Relaxed structures from a DFT study of interstitial H in amorphous In2O3

They can include metastable forms and reference structures, such as a clean host or a free molecule. Learned potentials proposed many of the starting structures, and made any amorphous part.

A periodic cell (HIn72O108, charge -1), relaxed in HSE06:
181
Lattice="13.5484 0 0 0 13.5484 0 0 0 13.5484" pbc="T T T"
In 0.396 2.508 0.133
O 5.223 4.674 0.131
In 3.935 11.308 0.367
In 12.886 6.584 0.612
In 11.245 3.739 0.709
O 0.775 11.317 0.759
O 1.026 0.682 0.954
O 9.812 8.314 1.014
O 12.987 8.659 1.037
O 2.844 9.523 1.134
O 3.133 6.282 1.236
O 11.192 10.647 1.225
In 4.349 8.038 1.328
In 12.524 12.318 1.307
In 6.803 5.475 1.357
O 11.088 5.753 1.419
In 9.155 10.38 1.4
O 5.783 11.114 1.368
O 4.456 2.25 1.533
In 9.348 0.788 1.581
In 2.955 0.64 1.715
O 8.29 12.508 1.716
In 3.809 4.375 1.793
O 6.279 7.448 1.868
O 13.013 3.086 1.99
O 0.579 5.984 2.112
O 10.294 2.629 2.185
O 8.595 5.225 2.244
O 3.175 12.145 2.236
O 11.239 0.057 2.326
O 7.786 1.986 2.51
In 1.675 10.768 2.686
O 5.578 4.554 2.916
In 12.225 9.398 2.901
O 2.284 3.766 3.043
O 13.233 11.423 3.133
In 6.765 11.94 3.097
In 5.892 2.012 3.176
In 10.106 6.422 3.208
In 1.743 7.239 3.177
O 8.091 10.134 3.182
In 11.924 1.781 3.386
In 0.315 4.404 3.397
O 3.617 7.994 3.382
O 5.496 13.538 3.355
In 7.114 8.32 3.492
In 8.902 3.495 3.572
O 0.733 9.014 3.629
O 2.746 0.787 3.809
O 11.787 7.495 3.791
O 11 10.409 4.252
In 3.841 12.555 4.276
O 8.752 7.497 4.369
O 5.43 10.834 4.37
O 10.268 4.839 4.538
O 2.684 10.734 4.639
In 2.911 2.695 4.658
O 12.79 3.253 4.69
In 12.197 12.077 4.848
O 12.756 0.501 4.853
O 4.92 2.433 4.919
O 0.895 6.151 4.869
O 10.032 2.023 4.964
O 7.332 3.838 4.954
In 5.766 5.315 4.962
O 5.91 7.504 4.971
In 4.286 9.095 5.038
O 7.849 12.423 5.019
In 9.201 10.773 5.069
O 3.809 4.868 5.499
In 12.433 6.929 5.656
In 1.074 9.64 5.663
In 9.141 0.426 5.934
In 11.213 3.702 5.989
O 0.156 11.403 6.095
O 10.435 12.302 6.115
O 1.644 2.581 6.237
O 7.872 9.707 6.219
In 2.503 6.18 6.301
O 2.602 8.277 6.287
In 6.145 11.399 6.251
O 4.652 13.028 6.314
In 8.248 7.535 6.387
In 13.543 1.271 6.569
O 13.013 8.633 6.604
In 5.48 1.598 6.663
O 7.483 1.299 6.926
O 7.078 5.803 6.892
O 4.929 9.77 6.927
In 7.803 3.745 6.963
O 12.192 5.407 7.036
O 10.291 7.474 7.041
O 12.317 2.694 7.556
O 9.734 3.904 7.579
O 5.969 3.411 7.787
O 1.483 0.276 7.902
O 1.727 5.091 7.877
In 2.58 3.048 7.99
O 7.048 11.934 8.019
In 3.409 13.079 8.002
O 9.667 0.561 8.132
O 4.044 1.575 8.144
In 11.493 9.033 8.06
In 0.476 11.86 8.069
O 12.589 13.453 8.052
In 3.511 8.891 8.236
O 2.414 11.022 8.225
O 4.176 6.78 8.264
O 7.703 7.963 8.418
In 7.855 10.057 8.366
O 9.891 10.437 8.402
In 10.853 12.345 8.351
In 10.563 5.946 8.497
In 13.369 4.399 8.596
In 6.173 6.335 8.742
In 7.696 0.187 8.848
O 12.489 10.704 8.869
In 10.607 2.415 9.011
O 1.048 2.779 9.422
O 11.86 7.507 9.426
O 1.847 7.978 9.399
In 2.668 6.037 9.629
O 3.474 3.919 9.685
O 11.524 4.412 9.652
In 0.238 0.84 9.78
In 5.403 2.998 9.751
O 8.992 5.889 9.901
O 4.196 9.706 10.007
O 3.708 12.867 10.018
O 6.321 1.154 10.082
O 11.95 1.584 10.34
O 8.954 2.565 10.305
In 2.7 11.089 10.346
O 6.315 4.82 10.371
O 0.42 5.608 10.399
O 0.727 12.317 10.383
In 0.101 7.748 10.541
In 8.332 7.778 10.524
O 7.662 9.879 10.47
O 10.828 12.529 10.521
O 6.244 7.491 10.586
O 8.054 12.887 10.75
In 12.465 11.23 10.973
In 2.447 2.857 11.232
In 9.18 11.238 11.224
In 8.359 4.389 11.297
In 5.677 9.468 11.387
In 4.873 0.001 11.516
In 12.019 5.155 11.489
O 3.492 5.921 11.525
O 4.391 2.158 11.605
O 10.793 10.037 11.553
In 8.017 1.229 11.701
O 1.158 1.289 11.728
O 13.419 9.506 11.677
In 11.28 0.598 12.007
H 9.241 7.969 11.996
In 5.512 6.18 12.059
O 5.366 11.433 12.194
O 2.404 10.954 12.34
O 10.168 4.629 12.524
O 11.589 7.047 12.487
O 7.412 3.015 12.591
O 0.958 7.358 12.732
O 12.642 12.675 12.721
In 1.318 12.92 12.764
O 7.624 5.944 12.922
O 5.051 8.145 12.914
O 6.339 0.507 12.982
In 2.107 5.724 13.015
O 9.48 0.559 13.058
O 8.368 10.754 13.089
O 11.979 2.125 13.192
O 2.176 3.645 13.182
O 13.113 4.663 13.172
In 11.393 9.089 13.208
In 5.557 2.57 13.293
In 1.177 9.443 13.318
O 3.444 13.333 13.265
In 9.612 6.495 13.487
In 6.941 12.134 13.524

A periodic cell (HIn72O108, charge -1), relaxed in r2SCAN:
181
Lattice="13.5484 0 0 0 13.5484 0 0 0 13.5484" pbc="T T T"
O 5.254 4.68 0.114
In 0.479 2.587 0.276
In 3.93 11.312 0.385
In 12.886 6.587 0.485
O 0.789 11.357 0.747
In 11.102 3.752 0.836
O 0.976 0.694 1.015
O 9.826 8.255 1.131
O 13.062 8.669 1.055
O 3.083 6.292 1.238
O 2.842 9.526 1.163
O 11.204 10.666 1.204
In 6.846 5.456 1.318
O 11.107 5.768 1.341
In 4.34 8.018 1.341
In 12.55 12.351 1.333
In 9.161 10.318 1.415
O 5.782 11.076 1.375
O 4.462 2.232 1.549
In 9.306 0.744 1.641
In 2.948 0.657 1.743
In 3.759 4.347 1.723
O 8.285 12.467 1.71
O 6.283 7.416 1.862
O 12.91 3.135 2.004
O 0.524 5.972 2.044
O 10.262 2.566 2.246
O 8.627 5.151 2.22
O 3.179 12.156 2.256
O 11.23 0.044 2.374
O 7.779 1.965 2.55
In 1.682 10.759 2.694
O 5.561 4.517 2.885
In 12.233 9.401 2.879
O 2.199 3.731 2.971
In 10.064 6.505 3.087
In 1.712 7.236 3.103
O 13.241 11.428 3.143
In 6.737 11.953 3.098
In 5.88 2.068 3.209
O 8.067 10.144 3.2
O 5.479 0.017 3.381
In 0.256 4.462 3.426
O 3.603 7.979 3.397
In 11.903 1.773 3.453
In 7.064 8.341 3.496
In 8.897 3.51 3.61
O 0.732 9.017 3.641
O 2.714 0.815 3.839
O 11.753 7.523 3.752
O 10.968 10.423 4.212
In 3.815 12.58 4.303
O 8.712 7.484 4.352
O 5.414 10.829 4.369
O 10.342 4.893 4.46
In 2.885 2.766 4.641
O 12.82 3.227 4.736
O 2.669 10.749 4.672
O 0.829 6.164 4.822
In 12.165 12.073 4.84
O 12.74 0.489 4.89
In 5.733 5.314 4.93
O 10.037 2.045 4.985
O 4.894 2.473 4.954
O 7.309 3.826 4.95
O 5.887 7.512 5
O 7.837 12.443 5.023
In 4.251 9.098 5.058
In 9.177 10.769 5.066
O 3.747 4.88 5.406
In 12.269 6.988 5.66
In 1.039 9.656 5.677
In 9.124 0.433 5.933
In 11.207 3.762 5.981
O 0.128 11.44 6.106
In 2.444 6.189 6.249
O 7.841 9.718 6.23
O 10.421 12.29 6.153
O 1.653 2.6 6.252
O 2.561 8.286 6.3
In 6.126 11.395 6.256
O 4.647 13.038 6.325
In 8.212 7.526 6.377
In 0.005 1.308 6.574
O 12.946 8.682 6.593
In 5.452 1.589 6.676
O 7.477 1.338 6.943
O 7.033 5.794 6.872
In 7.768 3.744 6.976
O 12.165 5.448 7.046
O 10.281 7.5 7.014
O 4.903 9.774 6.957
O 12.304 2.72 7.543
O 9.712 3.937 7.561
O 5.912 3.44 7.786
O 1.738 5.082 7.828
O 1.491 0.286 7.896
In 2.601 3.055 8.004
O 7.015 11.961 8.034
In 3.414 13.06 8.031
O 9.669 0.589 8.132
In 11.461 9.088 8.082
In 0.463 11.913 8.071
O 12.576 0.001 8.154
O 4.06 1.556 8.213
O 2.38 11.021 8.23
O 4.123 6.77 8.27
In 3.445 8.867 8.257
O 7.675 7.952 8.413
In 7.785 10.055 8.379
In 10.847 12.365 8.366
O 9.829 10.474 8.523
In 13.381 4.444 8.554
In 10.569 5.993 8.568
In 6.124 6.307 8.736
In 7.695 0.202 8.862
In 10.594 2.431 8.941
O 12.446 10.789 8.867
O 1.047 2.795 9.428
O 11.806 7.555 9.423
O 1.762 8.02 9.475
O 11.519 4.399 9.621
O 3.476 3.932 9.697
In 2.582 6.057 9.65
In 0.245 0.892 9.812
In 5.388 2.981 9.761
O 8.936 5.879 9.888
O 4.2 9.717 9.989
O 6.336 1.151 10.118
O 3.659 12.863 10.058
O 8.988 2.553 10.324
O 0.51 5.522 10.345
O 11.997 1.863 10.445
O 6.306 4.798 10.392
In 2.665 11.053 10.353
O 0.73 12.377 10.45
In 8.289 7.771 10.52
O 7.608 9.877 10.485
O 10.86 12.652 10.541
O 6.196 7.474 10.578
In 13.506 7.611 10.677
O 8.056 12.882 10.774
In 12.466 11.283 10.991
In 9.173 11.227 11.188
In 2.48 2.915 11.287
In 8.358 4.389 11.314
In 5.646 9.455 11.401
In 12.129 4.044 11.531
O 10.794 10.082 11.522
In 4.874 13.541 11.528
O 4.409 2.151 11.621
O 3.441 5.841 11.553
In 8.029 1.228 11.733
O 13.371 9.539 11.716
O 1.131 1.385 11.792
In 11.291 0.664 12.02
In 5.464 6.151 12.045
H 9.242 8.032 11.967
O 5.357 11.437 12.199
O 2.425 10.948 12.354
O 10.24 4.548 12.515
O 11.615 7.188 12.462
O 7.447 3.016 12.647
O 0.98 7.389 12.686
O 12.634 12.77 12.755
In 1.321 12.956 12.767
O 7.699 5.953 12.878
O 5.022 8.123 12.917
O 6.357 0.489 13.007
O 12.032 2.407 13.034
In 2.013 5.661 13.022
O 9.531 0.641 13.107
O 13.438 4.684 13.051
O 8.386 10.701 13.083
In 11.476 9.166 13.196
In 5.573 2.552 13.321
In 9.721 6.551 13.318
In 1.197 9.449 13.312
O 3.427 13.357 13.281
O 2.369 3.582 13.358
In 6.953 12.088 13.513

A periodic cell (HIn72O108, charge -1), relaxed in HSE06:
181
Lattice="13.5484 0 0 0 13.5484 0 0 0 13.5484" pbc="T T T"
In 6.914 12.117 0.001
O 5.26 4.69 0.108
In 0.465 2.596 0.238
In 3.906 11.305 0.374
In 12.87 6.561 0.463
O 0.756 11.354 0.746
In 11.11 3.741 0.873
O 1.012 0.731 0.973
O 9.782 8.258 1.132
O 13.032 8.655 1.059
O 2.817 9.524 1.134
O 3.074 6.277 1.182
O 11.166 10.636 1.243
In 6.827 5.476 1.337
In 4.309 8.007 1.323
In 12.502 12.311 1.333
O 11.102 5.749 1.387
In 9.122 10.302 1.407
O 5.75 11.101 1.382
O 4.458 2.236 1.517
In 9.297 0.745 1.639
In 2.949 0.644 1.72
In 3.758 4.364 1.712
O 8.264 12.478 1.73
O 6.253 7.428 1.873
O 12.92 3.116 1.991
O 0.503 5.97 2.036
O 3.148 12.148 2.24
O 11.229 0.065 2.339
O 10.246 2.566 2.267
O 8.598 5.16 2.252
O 7.769 1.959 2.575
In 1.651 10.763 2.68
O 5.54 4.54 2.871
In 12.202 9.387 2.895
O 2.224 3.749 2.986
In 10.059 6.463 3.142
In 1.656 7.251 3.088
O 13.218 11.43 3.145
In 6.737 11.92 3.114
In 5.854 2.004 3.164
O 8.061 10.117 3.202
In 0.269 4.442 3.399
O 3.54 7.98 3.362
O 5.473 13.524 3.357
In 11.886 1.765 3.461
In 7.07 8.31 3.509
In 8.87 3.499 3.63
O 0.7 9.027 3.638
O 2.746 0.807 3.808
O 11.721 7.519 3.797
O 10.982 10.414 4.262
In 3.814 12.558 4.283
O 8.693 7.452 4.385
O 5.408 10.813 4.38
O 10.295 4.866 4.504
In 2.899 2.74 4.629
O 2.654 10.739 4.64
O 12.788 3.247 4.702
O 0.819 6.156 4.799
O 12.734 0.488 4.901
O 4.908 2.444 4.914
In 5.716 5.324 4.901
O 5.823 7.493 4.943
In 12.183 12.063 4.868
O 10.023 2.033 4.996
O 7.303 3.884 4.975
In 4.229 9.078 5.026
O 7.84 12.415 5.024
In 9.181 10.772 5.074
O 3.761 4.867 5.427
In 12.281 6.983 5.686
In 1.046 9.646 5.667
In 9.124 0.422 5.94
In 11.212 3.756 5.997
O 0.138 11.418 6.128
O 1.661 2.571 6.228
In 2.425 6.174 6.199
O 7.874 9.695 6.245
O 10.427 12.305 6.152
O 2.558 8.264 6.284
In 6.106 11.368 6.268
O 4.639 13.017 6.312
In 8.284 7.53 6.42
In 0.003 1.304 6.583
In 5.476 1.598 6.647
O 12.973 8.668 6.598
O 7.468 1.272 6.933
O 7.066 5.845 6.914
O 4.873 9.757 6.919
In 7.783 3.813 6.98
O 12.185 5.44 7.063
O 10.327 7.486 7.053
O 12.308 2.717 7.543
O 9.719 3.923 7.575
O 5.962 3.408 7.778
O 1.769 5.072 7.794
O 1.483 0.283 7.893
In 2.597 3.049 7.981
O 7.026 11.927 8.024
In 3.409 13.084 8.012
O 9.664 0.584 8.148
O 4.057 1.569 8.144
In 11.513 9.095 8.089
In 0.476 11.916 8.087
O 12.583 13.545 8.162
O 4.182 6.802 8.304
In 3.472 8.875 8.254
O 2.392 11.053 8.257
In 7.856 10.065 8.389
In 10.856 12.376 8.378
O 7.739 7.974 8.451
O 9.889 10.47 8.472
In 13.417 4.458 8.576
In 10.624 6.011 8.621
In 7.676 0.182 8.84
In 6.166 6.364 8.76
In 10.592 2.425 8.938
O 12.475 10.793 8.886
O 1.05 2.786 9.404
O 11.869 7.574 9.432
O 1.823 8.037 9.44
O 11.572 4.403 9.638
In 2.639 6.061 9.612
In 5.407 3.003 9.745
O 3.483 3.906 9.682
In 0.226 0.897 9.815
O 9 5.903 9.939
O 4.23 9.733 9.986
O 3.703 12.879 10.031
O 6.351 1.175 10.096
O 0.615 5.575 10.295
O 9.035 2.587 10.362
O 6.324 4.821 10.374
In 2.717 11.083 10.359
O 11.973 1.85 10.459
O 7.642 9.903 10.488
O 0.721 12.403 10.469
O 10.871 12.639 10.546
O 6.246 7.494 10.608
In 0.054 7.637 10.624
In 8.327 7.792 10.555
O 8.085 12.91 10.747
In 12.474 11.277 11.001
In 9.163 11.257 11.238
In 2.479 2.898 11.258
In 8.357 4.404 11.325
In 5.669 9.472 11.399
In 4.872 0.002 11.53
O 3.474 5.878 11.523
O 4.406 2.15 11.603
In 12.024 3.97 11.562
O 10.792 10.143 11.605
In 8.028 1.242 11.709
O 13.371 9.521 11.695
O 1.123 1.394 11.772
In 11.271 0.639 12.03
H 9.224 8.087 12.012
In 5.476 6.177 12.052
O 5.348 11.44 12.207
O 2.395 10.955 12.342
O 11.538 7.173 12.522
O 7.417 3.016 12.606
O 10.206 4.522 12.573
O 0.955 7.381 12.68
O 12.618 12.768 12.774
In 1.301 12.965 12.764
O 7.699 5.95 12.906
O 5.04 8.142 12.919
O 6.351 0.499 12.986
O 13.383 4.669 13.002
In 2.023 5.675 12.954
O 9.508 0.647 13.105
O 12.001 2.376 13.058
O 8.347 10.747 13.104
In 11.436 9.135 13.224
In 5.558 2.574 13.29
O 2.333 3.609 13.294
In 1.161 9.456 13.306
O 3.418 13.341 13.266
In 9.697 6.526 13.385
